Relaxed structures from a DFT study of these cases:
- the sublimation Ti2(C6H15NSi)2(NMe2)4(s) → Ti2(C6H15NSi)2(NMe2)4(g) (C6H15NSi has SMILES CC[Si]([N-2])(CC)CC); molecular crystal, 2 formula units per primitive cell
- the sublimation 1/2 Ti2(C6H15NSi)2(NMe2)4(s) → TiC10H27N3Si(g) (C6H15NSi has SMILES CC[Si]([N-2])(CC)CC); molecular crystal, 2 formula units per primitive cell
- gaseous Ti2(C6H15NSi)2(NMe2)4 in the saturated vapor over solid Ti2(C6H15NSi)2(NMe2)4 (C6H15NSi has SMILES CC[Si]([N-2])(CC)CC); molecular crystal, 2 formula units per primitive cell
- gaseous TiC10H27N3Si in the saturated vapor over solid Ti2(C6H15NSi)2(NMe2)4 (C6H15NSi has SMILES CC[Si]([N-2])(CC)CC); molecular crystal, 2 formula units per primitive cell
- gaseous Ti2(C6H15NSi)2(NMe2)4 (C6H15NSi has SMILES CC[Si]([N-2])(CC)CC); 2 formula units per primitive cell
- gaseous TiC10H27N3Si, the monomer of Ti2(C6H15NSi)2(NMe2)4 (C6H15NSi has SMILES CC[Si]([N-2])(CC)CC); 2 formula units per primitive cell

They can include metastable forms, forms that only their symmetry keeps from distorting, and reference structures, such as a clean host or a free molecule. Many lattices were held, and may come from another functional.

The crystal (TiC10H27N3Si), relaxed in rev-vdW-DF2 with the lattice free:
{"group": "P2_1/c", "cell": {"a": 10.481, "b": 12.75, "c": 14.482, "beta": 128.8}, "sites": [["C", "4e", 0.0602, 0.7134, 0.6224], ["C", "4e", 0.0726, 0.1977, 0.138], ["C", "4e", 0.0741, 0.5935, 0.6349], ["C", "4e", 0.2385, 0.0907, 0.4299], ["C", "4e", 0.2523, 0.1984, 0.1888], ["C", "4e", 0.2543, 0.0481, 0.8335], ["C", "4e", 0.2886, 0.7386, 0.5599], ["C", "4e", 0.334, 0.7078, 0.9893], ["C", "4e", 0.427, 0.5602, 0.3149], ["C", "4e", 0.473, 0.1034, 0.6361], ["H", "4e", 0.0286, 0.116, 0.124], ["H", "4e", 0.0335, 0.0555, 0.9454], ["H", "4e", 0.0566, 0.2394, 0.8997], ["H", "4e", 0.0609, 0.2313, 0.2028], ["H", "4e", 0.0822, 0.566, 0.7107], ["H", "4e", 0.1076, 0.0704, 0.3666], ["H", "4e", 0.1437, 0.0974, 0.7838], ["H", "4e", 0.1576, 0.7485, 0.2078], ["H", "4e", 0.1832, 0.5634, 0.6481], ["H", "4e", 0.2359, 0.5166, 0.3757], ["H", "4e", 0.2452, 0.7262, 0.8939], ["H", "4e", 0.2527, 0.1733, 0.4133], ["H", "4e", 0.266, 0.1688, 0.1237], ["H", "4e", 0.2962, 0.6522, 0.5554], ["H", "4e", 0.3045, 0.2217, 0.7138], ["H", "4e", 0.3051, 0.0413, 0.409], ["H", "4e", 0.3298, 0.1492, 0.269], ["H", "4e", 0.3359, 0.6218, 0.9982], ["H", "4e", 0.3586, 0.0962, 0.9062], ["H", "4e", 0.3796, 0.7415, 0.1549], ["H", "4e", 0.4144, 0.6294, 0.3553], ["H", "4e", 0.4449, 0.5897, 0.252], ["H", "4e", 0.4503, 0.5569, 0.8775], ["H", "4e", 0.456, 0.7324, 0.0199], ["H", "4e", 0.4588, 0.0185, 0.1133], ["H", "4e", 0.4813, 0.5904, 0.7726], ["H", "4e", 0.4935, 0.1874, 0.6283], ["N", "4e", 0.0363, 0.5973, 0.992], ["N", "4e", 0.2853, 0.0082, 0.7557], ["N", "4e", 0.3015, 0.0755, 0.5511], ["Si", "4e", 0.0755, 0.7317, 0.0082], ["Ti", "4e", 0.1655, 0.0237, 0.5884]]}

A free molecule (20 C, 54 H, 6 N, 2 Si and 2 Ti atoms), relaxed in rev-vdW-DF2:
84
pbc="F F F"
H -2.873 0.125 3.081
H -1.885 -0.936 2.036
H -3.66 -0.887 1.836
H -4.687 1.124 0.791
H -3.632 2.478 0.306
H -3.938 2.157 2.041
H -1.37 3.353 -2.922
H -0.428 1.833 -2.876
H 0.359 3.39 -2.475
H -0.223 4.478 -0.268
H -1.408 3.654 0.785
H -1.956 4.445 -0.716
H 2.873 -0.125 -3.081
H 1.885 0.936 -2.036
H 3.66 0.887 -1.836
H 4.687 -1.124 -0.791
H 3.632 -2.478 -0.306
H 3.938 -2.157 -2.041
H 1.37 -3.353 2.922
H 0.428 -1.833 2.876
H -0.359 -3.39 2.475
H 0.223 -4.478 0.268
H 1.408 -3.654 -0.785
H 1.956 -4.445 0.716
H -4.442 -2.943 -2.348
H -4.537 -3.967 -0.903
H -3.276 -4.26 -2.116
H 0.191 -1.529 -4.454
H 0.997 -3.107 -4.351
H 1.254 -1.888 -3.08
H -4.349 0.006 -1.955
H -4.144 1.06 -3.372
H -3.06 1.226 -1.978
H 4.442 2.943 2.348
H 4.537 3.967 0.903
H 3.276 4.26 2.116
H -0.191 1.529 4.454
H -0.997 3.107 4.351
H -1.254 1.888 3.08
H 4.349 -0.006 1.955
H 4.144 -1.06 3.372
H 3.06 -1.226 1.978
H -2.312 -3.046 -0.086
H -3.484 -1.749 -0.302
H -0.36 -3.677 -2.281
H -1.412 -3.357 -3.653
H -1.913 -0.026 -3.879
H -3.198 -1.23 -3.87
H 2.312 3.046 0.086
H 3.484 1.749 0.302
H 0.36 3.677 2.281
H 1.412 3.357 3.653
H 1.913 0.026 3.879
H 3.198 1.23 3.87
N -2.61 0.801 1.082
N -0.934 2.601 -0.986
N 2.61 -0.801 -1.082
N 0.934 -2.601 0.986
N -0.614 -0.577 -1.021
N 0.614 0.577 1.021
C -2.762 -0.271 2.05
C -3.763 1.681 1.053
C -0.577 2.801 -2.376
C -1.136 3.846 -0.267
C 2.762 0.271 -2.05
C 3.763 -1.681 -1.053
C 0.577 -2.801 2.376
C 1.136 -3.846 0.267
C -3.836 -3.469 -1.592
C 0.501 -2.324 -3.756
C -3.598 0.491 -2.601
C 3.836 3.469 1.592
C -0.501 2.324 3.756
C 3.598 -0.491 2.601
C -2.896 -2.504 -0.854
C -0.694 -2.874 -2.964
C -2.638 -0.535 -3.217
C 2.896 2.504 0.854
C 0.694 2.874 2.964
C 2.638 0.535 3.217
Si -1.673 -1.59 -1.972
Si 1.673 1.59 1.972
Ti -1.006 0.971 0.021
Ti 1.006 -0.971 -0.021

A free molecule (20 C, 54 H, 6 N, 2 Si and 2 Ti atoms), relaxed in rev-vdW-DF2:
84
pbc="F F F"
H -4.596 1.491 0.373
H -3.441 2.72 -0.208
H -3.887 2.656 1.526
H -3.037 0.751 2.903
H -1.991 -0.469 2.121
H -3.738 -0.414 1.743
H -1.014 3.152 -3.281
H -0.114 1.625 -3.048
H 0.695 3.197 -2.763
H 0.064 4.501 -0.708
H -1.182 3.82 0.377
H -1.653 4.472 -1.216
H 4.596 -1.491 -0.373
H 3.441 -2.72 0.208
H 3.887 -2.656 -1.526
H 3.037 -0.751 -2.903
H 1.991 0.469 -2.121
H 3.738 0.414 -1.743
H 0.114 -1.625 3.048
H -0.695 -3.197 2.763
H 1.014 -3.152 3.281
H -0.064 -4.501 0.708
H 1.182 -3.82 -0.377
H 1.653 -4.472 1.216
H -4.209 0.295 -2.528
H -3.613 1.221 -3.922
H -2.793 1.351 -2.354
H -2.137 -2.672 0.877
H -2.547 -4.037 -0.179
H -3.802 -3.298 0.834
H 0.214 -2.148 -4.287
H 0.821 -3.758 -3.852
H 1.16 -2.363 -2.801
H 2.547 4.037 0.179
H 3.802 3.298 -0.834
H 2.137 2.672 -0.877
H -0.214 2.148 4.287
H -0.821 3.758 3.852
H -1.16 2.363 2.801
H 4.209 -0.295 2.528
H 3.613 -1.221 3.922
H 2.793 -1.351 2.354
H -1.51 -0.161 -3.99
H -2.915 -1.22 -4.09
H -3.713 -1.185 -0.514
H -3.986 -2.542 -1.609
H -0.692 -3.798 -1.82
H -1.64 -3.604 -3.29
H 3.713 1.185 0.514
H 3.986 2.542 1.609
H 0.692 3.798 1.82
H 1.64 3.604 3.29
H 1.51 0.161 3.99
H 2.915 1.22 4.09
N -2.564 1.128 0.866
N -0.68 2.583 -1.264
N 2.564 -1.128 -0.866
N 0.68 -2.583 1.264
N -0.63 -0.607 -0.994
N 0.63 0.607 0.994
C -3.665 2.041 0.628
C -2.844 0.207 1.955
C -0.259 2.639 -2.649
C -0.868 3.899 -0.678
C 3.665 -2.041 -0.628
C 2.844 -0.207 -1.955
C 0.259 -2.639 2.649
C 0.868 -3.899 0.678
C -3.296 0.645 -3.037
C -2.918 -3.077 0.214
C 0.393 -2.83 -3.44
C 2.918 3.077 -0.214
C -0.393 2.83 3.44
C 3.296 -0.645 3.037
C -2.38 -0.528 -3.413
C -3.241 -2.096 -0.923
C -0.896 -3.095 -2.647
C 3.241 2.096 0.923
C 0.896 3.095 2.647
C 2.38 0.528 3.413
Si -1.748 -1.554 -1.951
Si 1.748 1.554 1.951
Ti -0.901 1.064 -0.111
Ti 0.901 -1.064 0.111

A free molecule (10 C, 27 H, 3 N, 1 Si and 1 Ti atoms), relaxed in rev-vdW-DF2:
42
pbc="F F F"
H 2.823 -0.767 3.263
H 1.188 -0.689 2.533
H 1.92 0.772 3.268
H 3.795 1.885 2.096
H 4.407 1.186 0.574
H 4.692 0.342 2.117
H 0.57 2.657 -2.483
H -0.038 0.972 -2.441
H 1.117 1.484 -3.711
H 3.445 1.933 -3.092
H 3.975 1.709 -1.407
H 2.931 3.091 -1.834
H -3.799 -1.052 2.049
H -3.32 -2.359 3.148
H -3.618 -2.706 1.434
H -2.234 -0.936 -2.941
H -2.064 -2.648 -3.376
H -0.647 -1.722 -2.828
H -1.945 1.483 1.83
H -2.384 2.691 0.604
H -0.765 1.951 0.591
H -1.113 -2.605 1.925
H -1.299 -0.963 2.536
H -1.546 -3.239 -0.979
H -3.101 -2.407 -1.063
H -2.256 0.936 -1.206
H -3.41 0.433 0.028
N 0.294 -0.717 -0.165
N 2.705 0.203 1.377
N 1.946 1.201 -1.776
Ti 1.886 -0.103 -0.349
C 2.127 -0.139 2.669
C 3.95 0.935 1.545
C 0.844 1.593 -2.642
C 3.123 2.017 -2.034
C -3.188 -1.965 2.127
C -1.726 -1.876 -2.666
C -1.834 1.749 0.765
C -1.712 -1.683 1.806
C -2.014 -2.264 -1.209
C -2.335 0.623 -0.149
Si -1.39 -1.008 0.065

A free molecule (10 C, 27 H, 3 N, 1 Si and 1 Ti atoms), relaxed in rev-vdW-DF2:
42
pbc="F F F"
H 0.66 2.435 0.887
H 0.55 3.403 2.391
H -0.773 3.464 1.196
H -1.059 2.729 4.127
H -2.084 1.293 3.868
H -2.383 2.779 2.931
H -3.942 -1.158 2.616
H -2.644 -0.731 3.763
H -3.014 -2.442 3.439
H -2.363 -3.45 1.299
H -1.577 -2.421 0.06
H -3.316 -2.211 0.44
H 3.512 -0.145 -3.076
H 4.018 1.531 -2.784
H 2.446 1.196 -3.535
H -1.331 1.667 -1.106
H -1.712 1.948 -2.821
H -0.126 2.413 -2.174
H 3.52 -2.129 -0.921
H 2.836 -3.747 -1.175
H 2.264 -2.738 0.174
H 2.173 1.811 -1.072
H 3.223 0.477 -0.616
H 0.046 0.234 -3.486
H -1.176 -0.494 -2.443
H 0.594 -2.735 -1.754
H 1.834 -2.085 -2.826
N 0.363 -0.349 0.343
N -0.672 1.667 2.327
N -1.959 -1.448 1.885
Ti -0.491 -0.194 1.823
C -0.025 2.792 1.665
C -1.588 2.133 3.356
C -2.93 -1.441 2.969
C -2.317 -2.428 0.87
C 3.152 0.849 -2.763
C -0.913 1.643 -2.126
C 2.588 -2.715 -0.879
C 2.491 0.798 -1.378
C -0.359 0.251 -2.457
C 1.5 -2.101 -1.772
Si 0.986 -0.35 -1.266
